Relaxed surfaces of HgCdSeS (Cc)

Miller indices refer to the conventional cell with roughly a = 8.5 Å, b = 8.5 Å, c = 7.4 Å, beta = 125.3°. A slab's termination, or an adsorbate's site, needn't be the most stable one. Unless it was free, the lattice is the bulk crystal's, which may come from another functional.

A (010) slab (6 Cd, 6 Hg, 6 S and 6 Se atoms), relaxed in r2SCAN:
24
Lattice="7.3865 0 0 -2.468 6.9604 0 0 0 25.1467" pbc="T T F"
Se 2.47 6.052 6.981
S 0.027 2.631 7.148
Hg 7.126 0.253 7.785
Cd 2.19 3.615 7.853
Cd 6.15 3.401 9.185
Hg 1.333 6.951 9.156
S 3.767 2.556 9.453
Se -1.163 6.028 9.511
Se 0.063 2.544 11.408
S 2.513 6.073 11.408
Hg 2.56 3.522 11.621
Cd 4.92 6.858 11.711
Cd 1.227 6.858 13.435
Hg -1.133 3.522 13.526
Se 3.756 2.544 13.739
S -1.18 6.073 13.738
Se 2.53 6.028 15.635
S 0.074 2.556 15.694
Cd 2.456 3.401 15.961
Hg -2.36 6.951 15.991
Cd 5.883 3.615 17.294
Hg 3.433 0.253 17.362
S 3.72 2.631 17.998
Se -1.223 6.052 18.166

A (010) slab (6 Cd, 6 Hg, 6 S and 6 Se atoms), relaxed in r2SCAN:
24
Lattice="7.3865 0 0 -2.468 6.9604 0 0 0 25.1668" pbc="T T F"
Se 3.655 2.608 7.051
S -1.159 6.055 7.096
Cd 3.437 0.147 7.83
Hg 5.87 3.691 7.823
Hg 0.078 0.049 9.051
Cd 2.504 3.389 9.291
S 0.074 2.584 9.452
Se 2.566 6.033 9.543
S 3.777 2.564 11.401
Se -1.205 6.051 11.422
Cd -1.183 3.392 11.566
Hg 3.715 0.007 11.798
Hg 2.481 3.487 13.369
Cd -2.417 6.873 13.601
Se 0.029 2.57 13.745
S 2.543 6.044 13.766
Se 3.8 2.553 15.624
S -1.16 6.064 15.714
Cd 1.27 6.869 15.876
Hg -1.156 3.529 16.116
Hg 7.104 0.211 17.344
Cd 2.203 3.628 17.336
S 0.075 2.575 18.071
Se 2.421 6.088 18.116

A (20-1) slab (6 Cd, 6 Hg, 6 S and 6 Se atoms), relaxed in r2SCAN with the first 8 atoms held:
24
Lattice="7.3855 0 0 -2.4689 6.9606 0 0 0 25.1577" pbc="T T F"
Cd 0.576 0.815 11.451
Se 3.067 1.727 11.502
S -1.843 5.231 11.531
Hg 3.108 4.396 11.576
Se -0.607 1.753 13.633
Cd -0.581 4.405 13.582
Hg 4.277 0.822 13.706
S 1.834 5.209 13.661
Se -1.796 5.188 7.02
S 3.147 1.724 7.16
Hg 0.984 0.697 7.791
Cd 3.347 4.113 7.752
Cd 4.33 0.944 9.256
Hg -0.797 4.361 9.309
S 6.743 1.756 9.41
Se 1.763 5.261 9.433
Se 5.497 5.239 15.725
S 3.005 1.779 15.751
Cd 2.99 4.344 15.801
Hg 0.551 0.942 15.97
Cd 4.587 0.713 17.342
Hg -0.254 4.091 17.441
S 6.745 1.717 18.053
Se 1.972 5.201 18.09

A (221) slab (10 Cd, 10 Hg, 10 S and 10 Se atoms), relaxed in r2SCAN with the first 8 atoms held:
40
Lattice="6.0262 0 0 -0.0031 17.0547 0 0 0 23.0286" pbc="T T F"
Cd 2.352 1.598 11.52
S 3.745 3.73 11.519
Cd 2.256 5.795 11.453
Se 3.763 7.978 11.503
Hg 2.175 10.127 11.518
Se 3.785 12.258 11.519
S 3.762 16.535 11.532
Hg 2.255 14.448 11.576
Se 3.835 3.759 7.002
Se 3.854 8.02 7.052
S 3.804 16.518 7.119
S 3.824 12.277 7.175
Cd 2.642 1.57 7.699
Hg 2.566 5.899 7.797
Hg 2.657 10.182 7.814
Cd 2.7 14.397 7.755
Hg 5.12 3.798 9.298
Cd 5.288 8 9.283
Cd 5.248 12.195 9.257
Hg 5.116 16.555 9.274
Se 0.713 1.632 9.427
S 0.682 5.873 9.44
S 0.691 10.119 9.398
Se 0.692 14.398 9.4
Se 0.717 1.578 13.617
Se 0.709 5.877 13.612
S 0.681 10.129 13.628
S 0.666 14.366 13.614
Cd 5.21 16.456 13.678
Hg 5.144 3.723 13.758
Hg 5.174 8.051 13.839
Cd 5.269 12.241 13.765
Cd 2.588 10.074 15.225
Hg 2.588 14.353 15.228
Hg 2.718 1.615 15.326
Cd 2.68 5.869 15.295
S 3.819 3.765 15.914
S 3.763 8.005 15.923
Se 3.834 12.205 15.98
Se 3.884 16.471 15.975

A (22-3) slab (10 Cd, 10 Hg, 10 S and 10 Se atoms), relaxed in r2SCAN with the first 8 atoms held:
40
Lattice="6.0262 0 0 -0.0005 17.0522 0 0 0 23.0335" pbc="T T F"
S 0.751 0.524 11.534
Hg 2.175 2.67 11.523
S 0.731 4.801 11.521
Se 0.75 9.079 11.505
Cd 2.351 11.194 11.521
Se 0.772 13.326 11.521
Cd 2.256 15.524 11.454
Hg 2.256 6.876 11.58
Se 0.69 0.501 7.006
Se 0.713 13.298 7.001
S 0.64 4.756 7.194
S 0.66 9.103 7.173
Cd 1.871 2.686 7.743
Hg 1.666 6.927 7.716
Hg 1.912 11.139 7.839
Cd 1.979 15.433 7.757
Hg 5.351 13.34 9.236
Hg 5.427 0.435 9.296
Cd 5.26 9.119 9.274
Se 3.833 2.625 9.423
Cd 5.344 4.808 9.356
Se 3.769 6.935 9.365
S 3.828 11.222 9.438
S 3.812 15.441 9.43
Se 3.81 2.697 13.643
S 3.842 6.963 13.613
S 3.811 11.169 13.615
Se 3.781 15.442 13.629
Cd 5.34 0.529 13.688
Cd 5.332 4.881 13.678
Hg 5.367 9.081 13.818
Hg 5.321 13.259 13.82
Cd 1.978 6.956 15.248
Cd 1.936 11.235 15.239
Hg 1.769 2.653 15.309
Hg 1.739 15.459 15.301
S 0.629 0.529 15.86
S 0.718 13.285 15.912
Se 0.635 4.873 15.967
Se 0.728 9.09 16.045
